Relaxed structures from a DFT study of interstitial Co in Ge (Fd-3m)

They can include metastable forms and reference structures, such as a clean host or a free molecule. Learned potentials proposed many of the starting structures, and made any amorphous part.

A periodic cell (CoGe256, charge +1, net moment 2 μB), relaxed in HSE06:
257
Lattice="-11.372 11.372 11.372 11.372 -11.372 11.372 11.372 11.372 -11.372" pbc="T T T"
Ge 8.528 8.53 -8.529
Ge 7.109 7.11 -7.105
Ge 12.791 7.109 -7.106
Ge 9.95 9.951 -7.108
Ge 7.107 12.793 -7.108
Ge 8.528 5.686 -5.685
Ge 5.687 8.53 -5.685
Ge 11.369 8.529 -5.686
Ge 8.528 11.372 -5.686
Ge 5.688 14.215 -5.686
Ge 7.108 4.265 -4.264
Ge 12.79 4.262 -4.262
Ge 4.267 7.107 -4.266
Ge 9.95 7.107 -4.264
Ge 15.622 7.094 -4.255
Ge 7.109 9.951 -4.264
Ge 12.789 9.951 -4.264
Ge 4.268 12.793 -4.264
Ge 2.843 2.842 -2.843
Ge 8.528 2.843 -2.843
Ge 14.214 2.842 -2.843
Ge 5.686 5.686 -2.843
Ge 11.371 5.686 -2.843
Ge 17.058 5.68 -2.843
Ge 2.848 8.53 -2.843
Ge 8.528 8.529 -2.843
Ge 14.209 8.53 -2.843
Ge 5.689 11.372 -2.843
Ge 11.368 11.372 -2.843
Ge 2.848 14.214 -2.843
Ge 1.421 1.421 -1.422
Ge 7.107 1.421 -1.423
Ge 12.793 1.421 -1.422
Ge 18.479 1.42 -1.422
Ge 4.267 4.262 -1.423
Ge 9.949 4.265 -1.422
Ge 15.635 4.262 -1.42
Ge 1.435 7.094 -1.431
Ge 7.107 7.107 -1.422
Ge 12.79 7.107 -1.42
Ge 4.268 9.951 -1.422
Ge 9.948 9.951 -1.422
Ge 1.425 12.805 -1.41
Ge 7.109 12.793 -1.422
Ge 4.267 15.637 -1.42
Ge 1.422 18.482 -1.42
Ge 2.842 0 -0.001
Ge 14.215 0 -0.001
Ge 19.9 0 0
Ge 0 2.841 0
Ge 5.687 2.842 -0.002
Ge 11.372 2.843 -0.002
Ge 17.059 2.841 -0.001
Ge 2.849 5.679 0.003
Ge 8.529 5.686 -0.001
Ge 14.213 5.684 -0.001
Ge 0.042 8.487 0.042
Ge 5.688 8.529 0
Ge 11.37 8.53 -0.001
Ge 2.848 11.372 -0.001
Ge 8.528 11.372 0
Ge 0.007 14.223 0.008
Ge 5.687 14.214 -0.001
Ge 2.844 17.06 -0.001
Ge 1.418 -1.419 1.419
Ge 18.48 -1.421 1.422
Ge -1.423 1.421 1.422
Ge 4.263 1.423 1.419
Ge 9.949 1.421 1.417
Ge 15.639 1.419 1.419
Ge 1.42 4.263 1.421
Ge 7.105 4.265 1.419
Ge 12.792 4.263 1.42
Ge 18.477 4.262 1.422
Ge -1.431 7.094 1.435
Ge 4.266 7.109 1.421
Ge 9.948 7.11 1.419
Ge 15.629 7.101 1.428
Ge 12.79 9.949 1.423
Ge 1.435 9.96 1.435
Ge 7.107 9.951 1.422
Ge -1.411 12.805 1.426
Ge 4.267 12.795 1.422
Ge 1.428 15.643 1.428
Ge -1.42 18.482 1.423
Ge 14.216 -2.841 2.842
Ge -0.001 0 2.843
Ge 5.686 0 2.837
Ge 11.371 0 2.837
Ge 17.058 0 2.843
Ge -2.843 2.842 2.843
Ge 2.841 2.841 2.842
Ge 8.528 2.842 2.837
Ge 14.221 2.846 2.836
Ge 0.003 5.679 2.85
Ge 5.687 5.687 2.842
Ge 11.375 5.693 2.836
Ge -2.844 8.53 2.849
Ge 2.849 8.526 2.85
Ge 8.529 8.53 2.843
Ge -0.001 11.372 2.849
Ge 5.686 11.372 2.843
Ge -2.843 14.214 2.849
Ge 2.844 14.213 2.845
Ge -0.002 17.06 2.845
Ge 5.682 17.051 2.836
Ge 2.836 19.898 2.836
Ge 4.25 -1.412 4.251
Ge 9.961 -1.432 4.26
Ge 15.639 -1.423 4.264
Ge 1.418 1.423 4.264
Ge 7.096 1.432 4.26
Ge 12.806 1.412 4.251
Ge -1.424 4.262 4.267
Ge 4.257 4.271 4.258
Ge 9.941 4.278 4.251
Ge 15.638 4.263 4.266
Ge -4.267 7.107 4.267
Ge 1.42 7.109 4.266
Ge 7.105 7.11 4.264
Ge 12.792 7.109 4.266
Ge -1.423 9.951 4.269
Ge 4.267 9.953 4.267
Ge 9.949 9.951 4.264
Ge -4.265 12.793 4.269
Ge 1.422 12.795 4.267
Ge 7.108 12.793 4.264
Ge -1.42 15.637 4.267
Ge 4.265 15.635 4.266
Ge 5.643 -2.886 5.643
Ge 11.414 2.885 5.644
Ge 14.216 -5.687 5.688
Ge 11.379 -2.851 5.678
Ge 2.837 0 5.687
Ge 8.528 0 5.663
Ge 14.22 0 5.687
Ge -0.002 2.842 5.687
Ge 5.678 2.851 5.678
Ge -2.843 5.686 5.687
Ge 2.841 5.688 5.688
Ge 8.528 5.692 5.687
Ge 14.221 5.693 5.683
Ge -5.685 8.53 5.688
Ge 0 8.529 5.688
Ge 5.687 8.531 5.687
Ge 11.372 8.531 5.686
Ge -2.844 11.372 5.69
Ge 2.843 11.372 5.687
Ge 8.529 11.372 5.686
Ge -5.687 14.215 5.688
Ge -0.002 14.214 5.688
Ge 5.685 14.213 5.686
Ge 2.836 17.051 5.683
Ge 9.961 -4.269 7.097
Ge 7.063 -1.465 7.064
Ge 12.797 -1.432 7.097
Ge -1.424 1.421 7.108
Ge 4.26 1.432 7.097
Ge 9.994 1.465 7.064
Ge -4.265 4.265 7.108
Ge 1.418 4.265 7.106
Ge 7.096 4.269 7.097
Ge 12.807 4.278 7.117
Ge -7.105 7.11 7.11
Ge -1.423 7.107 7.108
Ge 4.263 7.11 7.106
Ge 9.949 7.112 7.108
Ge -4.265 9.951 7.109
Ge 1.421 9.951 7.108
Ge 7.107 9.952 7.108
Ge -7.108 12.793 7.108
Ge -1.422 12.793 7.109
Ge 4.264 12.793 7.108
Ge 7.107 15.632 7.108
Ge 11.371 -5.692 8.529
Ge 8.528 -2.867 8.529
Ge 5.662 0 8.529
Co 8.528 0 8.529
Ge 11.395 0 8.529
Ge -2.844 2.843 8.529
Ge 2.837 2.842 8.529
Ge 8.529 2.866 8.529
Ge -5.686 5.686 8.529
Ge -0.001 5.686 8.529
Ge 5.686 5.692 8.529
Ge 11.371 5.692 8.529
Ge -8.529 8.53 8.529
Ge -2.844 8.529 8.529
Ge 2.842 8.53 8.529
Ge 8.529 8.532 8.529
Ge -5.687 11.372 8.529
Ge 0 11.372 8.529
Ge 5.685 11.372 8.529
Ge 8.528 14.212 8.529
Ge -1.422 4.265 9.95
Ge 4.25 4.278 9.941
Ge 1.418 7.11 9.948
Ge -1.422 9.951 9.949
Ge 4.264 9.951 9.95
Ge 9.949 -7.112 9.95
Ge 7.096 -4.269 9.962
Ge 9.994 -1.465 9.994
Ge 4.26 -1.432 9.962
Ge 1.417 1.421 9.95
Ge 7.063 1.465 9.994
Ge 9.961 4.269 9.962
Ge -4.264 7.107 9.95
Ge 7.108 7.112 9.95
Ge -7.108 9.951 9.95
Ge 9.95 9.952 9.95
Ge 8.528 -5.692 11.371
Ge 5.678 -2.851 11.38
Ge 2.837 0 11.371
Ge 8.529 0 11.396
Ge -0.003 2.843 11.372
Ge 5.643 2.886 11.415
Ge -2.844 5.686 11.371
Ge 2.836 5.693 11.375
Ge 8.529 5.692 11.371
Ge -5.687 8.529 11.37
Ge -0.002 8.53 11.37
Ge 5.685 8.531 11.372
Ge 11.37 8.531 11.371
Ge -2.844 11.372 11.369
Ge 7.096 -1.432 12.798
Ge -1.422 1.421 12.794
Ge 4.25 1.412 12.807
Ge -4.263 4.262 12.791
Ge 1.419 4.263 12.792
Ge 7.116 4.278 12.807
Ge -7.107 7.109 12.792
Ge -1.42 7.107 12.791
Ge 4.265 7.109 12.793
Ge 1.422 9.949 12.791
Ge -4.264 9.951 12.789
Ge 5.687 -5.688 14.217
Ge 2.841 -2.841 14.217
Ge -0.001 0 14.215
Ge 5.686 0 14.221
Ge -2.844 2.842 14.215
Ge 2.836 2.846 14.222
Ge -0.002 5.685 14.214
Ge 5.682 5.693 14.222
Ge -2.843 8.53 14.209
Ge 4.263 -1.423 15.639
Ge 1.418 1.419 15.639
Ge -1.42 4.262 15.636
Ge 4.265 4.263 15.638
Ge -4.256 7.094 15.623
Ge 1.428 7.101 15.63
Ge 2.842 0 17.059
Ge -0.002 2.841 17.059
Ge -2.843 5.68 17.059
Ge 1.421 -1.421 18.48
Ge -1.422 1.42 18.48
Ge 1.422 4.262 18.478
Ge 0 0 19.901

A periodic cell (CoGe256, charge +1, net moment 2 μB), relaxed in r2SCAN:
257
Lattice="-11.3521 11.3521 11.3521 11.3521 -11.3521 11.3521 11.3521 11.3521 -11.3521" pbc="T T T"
Ge 8.513 8.515 -8.514
Ge 7.097 7.097 -7.093
Ge 12.769 7.096 -7.094
Ge 9.932 9.934 -7.095
Ge 7.095 12.771 -7.095
Ge 8.513 5.676 -5.675
Ge 5.678 8.515 -5.675
Ge 11.35 8.514 -5.676
Ge 8.514 11.352 -5.676
Ge 5.677 14.19 -5.676
Ge 7.095 4.257 -4.257
Ge 12.768 4.255 -4.255
Ge 4.259 7.094 -4.259
Ge 9.932 7.095 -4.256
Ge 7.096 9.933 -4.257
Ge 12.767 9.934 -4.256
Ge 4.261 12.77 -4.256
Ge 15.597 7.083 -4.248
Ge 2.838 2.837 -2.838
Ge 8.514 2.838 -2.838
Ge 14.19 2.837 -2.838
Ge 5.676 5.676 -2.838
Ge 11.351 5.676 -2.838
Ge 17.028 5.671 -2.838
Ge 2.843 8.515 -2.838
Ge 8.514 8.514 -2.838
Ge 14.184 8.515 -2.838
Ge 5.679 11.352 -2.838
Ge 11.348 11.352 -2.838
Ge 2.843 14.19 -2.838
Ge 1.419 1.419 -1.42
Ge 7.095 1.419 -1.421
Ge 12.771 1.419 -1.419
Ge 18.447 1.417 -1.419
Ge 4.259 4.255 -1.421
Ge 9.932 4.257 -1.419
Ge 15.608 4.255 -1.417
Ge 1.43 7.083 -1.427
Ge 7.095 7.095 -1.419
Ge 12.768 7.094 -1.417
Ge 4.261 9.934 -1.42
Ge 9.931 9.933 -1.419
Ge 1.423 12.783 -1.407
Ge 7.096 12.771 -1.419
Ge 4.259 15.61 -1.417
Ge 1.419 18.45 -1.417
Ge 2.838 0 -0.001
Ge 14.19 0 -0.001
Ge 19.866 0 0
Ge 0 2.836 0
Ge 5.677 2.837 -0.002
Ge 11.352 2.838 -0.002
Ge 17.029 2.836 -0.001
Ge 2.843 5.67 0.003
Ge 8.514 5.676 -0.001
Ge 14.188 5.674 -0.001
Ge 0.036 8.477 0.037
Ge 5.677 8.514 0
Ge 11.35 8.515 -0.001
Ge 2.843 11.352 -0.001
Ge 8.514 11.352 0
Ge 0.008 14.199 0.009
Ge 5.678 14.189 -0.001
Ge 2.839 17.03 -0.001
Ge 1.416 -1.417 1.417
Ge 18.447 -1.419 1.419
Ge -1.42 1.419 1.419
Ge 4.256 1.421 1.417
Ge 9.932 1.418 1.415
Ge 15.611 1.417 1.417
Ge 1.417 4.255 1.418
Ge 7.093 4.258 1.417
Ge 12.769 4.256 1.418
Ge 18.445 4.255 1.42
Ge -1.428 7.083 1.431
Ge 4.258 7.096 1.418
Ge 9.93 7.097 1.417
Ge 15.601 7.088 1.427
Ge 1.43 9.942 1.431
Ge 7.095 9.934 1.419
Ge 12.768 9.931 1.42
Ge -1.408 12.783 1.423
Ge 4.259 12.773 1.42
Ge 1.426 15.617 1.427
Ge -1.418 18.45 1.42
Ge 14.191 -2.837 2.836
Ge -0.001 0 2.838
Ge 5.676 0 2.833
Ge 11.351 0 2.833
Ge 17.029 0 2.838
Ge -2.838 2.837 2.838
Ge 2.836 2.837 2.836
Ge 8.514 2.837 2.833
Ge 14.195 2.841 2.832
Ge 0.002 5.67 2.844
Ge 5.677 5.678 2.836
Ge 11.355 5.682 2.832
Ge -2.838 8.515 2.843
Ge 2.843 8.511 2.844
Ge 8.514 8.515 2.838
Ge -0.001 11.352 2.843
Ge 5.676 11.352 2.838
Ge -2.839 14.19 2.844
Ge 2.839 14.189 2.84
Ge -0.002 17.03 2.84
Ge 5.673 17.022 2.832
Ge 2.832 19.863 2.832
Ge 4.245 -1.41 4.245
Ge 12.782 1.41 4.245
Ge 4.249 4.265 4.25
Ge 9.924 4.269 4.245
Ge 9.944 -1.431 4.253
Ge 15.611 -1.421 4.256
Ge 1.416 1.421 4.256
Ge 7.083 1.431 4.253
Ge -1.422 4.255 4.259
Ge 15.61 4.256 4.258
Ge -4.259 7.094 4.26
Ge 1.417 7.096 4.259
Ge 7.093 7.098 4.256
Ge 12.769 7.097 4.258
Ge -1.42 9.934 4.261
Ge 4.259 9.935 4.259
Ge 9.932 9.933 4.257
Ge -4.257 12.77 4.261
Ge 1.419 12.773 4.26
Ge 7.095 12.771 4.257
Ge -1.418 15.61 4.26
Ge 4.258 15.608 4.258
Ge 5.639 -2.875 5.639
Ge 11.389 2.875 5.639
Ge 14.191 -5.678 5.678
Ge 11.36 -2.847 5.667
Ge 2.832 0 5.677
Ge 8.514 0 5.654
Ge 14.195 0 5.677
Ge -0.002 2.837 5.677
Ge 5.667 2.847 5.667
Ge -2.838 5.676 5.677
Ge 2.836 5.678 5.678
Ge 8.514 5.682 5.677
Ge 14.196 5.682 5.673
Ge -5.675 8.515 5.678
Ge 0 8.514 5.678
Ge 5.677 8.516 5.677
Ge 11.352 8.516 5.676
Ge -2.839 11.352 5.68
Ge 2.838 11.352 5.677
Ge 8.514 11.352 5.676
Ge -5.677 14.19 5.678
Ge -0.002 14.189 5.678
Ge 5.676 14.188 5.676
Ge 2.832 17.022 5.673
Ge 9.944 -4.261 7.083
Ge 7.058 -1.455 7.059
Ge 12.775 -1.431 7.083
Ge -1.421 1.419 7.095
Ge 4.253 1.431 7.083
Ge 9.969 1.455 7.059
Ge -4.257 4.257 7.096
Ge 1.416 4.258 7.093
Ge 7.083 4.261 7.083
Ge 12.782 4.269 7.104
Ge -7.093 7.097 7.097
Ge -1.42 7.095 7.095
Ge 4.256 7.098 7.093
Ge 9.932 7.099 7.096
Ge -4.257 9.933 7.097
Ge 1.419 9.934 7.095
Ge 7.095 9.935 7.095
Ge -7.096 12.771 7.095
Ge -1.42 12.771 7.097
Ge 4.256 12.771 7.096
Ge 7.095 15.605 7.096
Ge 11.351 -5.681 8.514
Ge 8.514 -2.86 8.514
Ge 5.653 0 8.514
Co 8.514 0 8.514
Ge 11.374 0 8.514
Ge -2.838 2.838 8.514
Ge 2.832 2.837 8.514
Ge 8.514 2.86 8.514
Ge -5.676 5.676 8.514
Ge -0.001 5.676 8.514
Ge 5.676 5.681 8.514
Ge 11.351 5.682 8.514
Ge -8.515 8.515 8.514
Ge -2.838 8.514 8.514
Ge 2.838 8.515 8.514
Ge 8.514 8.518 8.514
Ge -5.677 11.352 8.514
Ge 0 11.352 8.514
Ge 5.675 11.352 8.514
Ge 8.514 14.187 8.514
Ge 9.932 -7.099 9.932
Ge 7.083 -4.261 9.945
Ge 4.253 -1.431 9.945
Ge 1.415 1.418 9.932
Ge -1.42 4.257 9.933
Ge 4.245 4.269 9.925
Ge 9.944 4.261 9.945
Ge -4.257 7.095 9.933
Ge 1.416 7.097 9.931
Ge 7.095 7.099 9.932
Ge -7.096 9.934 9.933
Ge -1.42 9.933 9.931
Ge 4.256 9.933 9.933
Ge 9.933 9.935 9.933
Ge 9.969 -1.455 9.969
Ge 7.058 1.455 9.969
Ge -2.838 11.352 11.349
Ge 8.514 -5.681 11.352
Ge 5.667 -2.847 11.361
Ge 2.832 0 11.352
Ge 8.514 0 11.374
Ge -0.002 2.838 11.352
Ge 5.639 2.875 11.389
Ge -2.839 5.676 11.351
Ge 2.832 5.682 11.355
Ge 8.513 5.682 11.352
Ge -5.677 8.514 11.35
Ge -0.002 8.515 11.35
Ge 5.676 8.516 11.352
Ge 11.351 8.516 11.351
Ge 7.083 -1.431 12.775
Ge -1.42 1.418 12.771
Ge 4.245 1.411 12.783
Ge -4.255 4.255 12.769
Ge 1.417 4.256 12.77
Ge 7.103 4.269 12.783
Ge -7.094 7.096 12.77
Ge -1.418 7.094 12.769
Ge 4.258 7.097 12.77
Ge -4.257 9.934 12.767
Ge 1.419 9.931 12.769
Ge 5.677 -5.678 14.192
Ge 2.836 -2.837 14.192
Ge -0.001 0 14.19
Ge 5.676 0 14.196
Ge -2.839 2.837 14.19
Ge 2.832 2.841 14.196
Ge -0.002 5.674 14.188
Ge 5.673 5.682 14.196
Ge -2.839 8.515 14.185
Ge 4.256 -1.421 15.612
Ge 1.416 1.417 15.611
Ge -1.418 4.255 15.608
Ge 4.258 4.256 15.611
Ge -4.249 7.083 15.597
Ge 1.426 7.088 15.602
Ge 2.838 0 17.029
Ge -0.002 2.836 17.029
Ge -2.839 5.671 17.029
Ge 1.419 -1.419 18.448
Ge -1.42 1.417 18.447
Ge 1.419 4.255 18.445
Ge 0 0 19.866
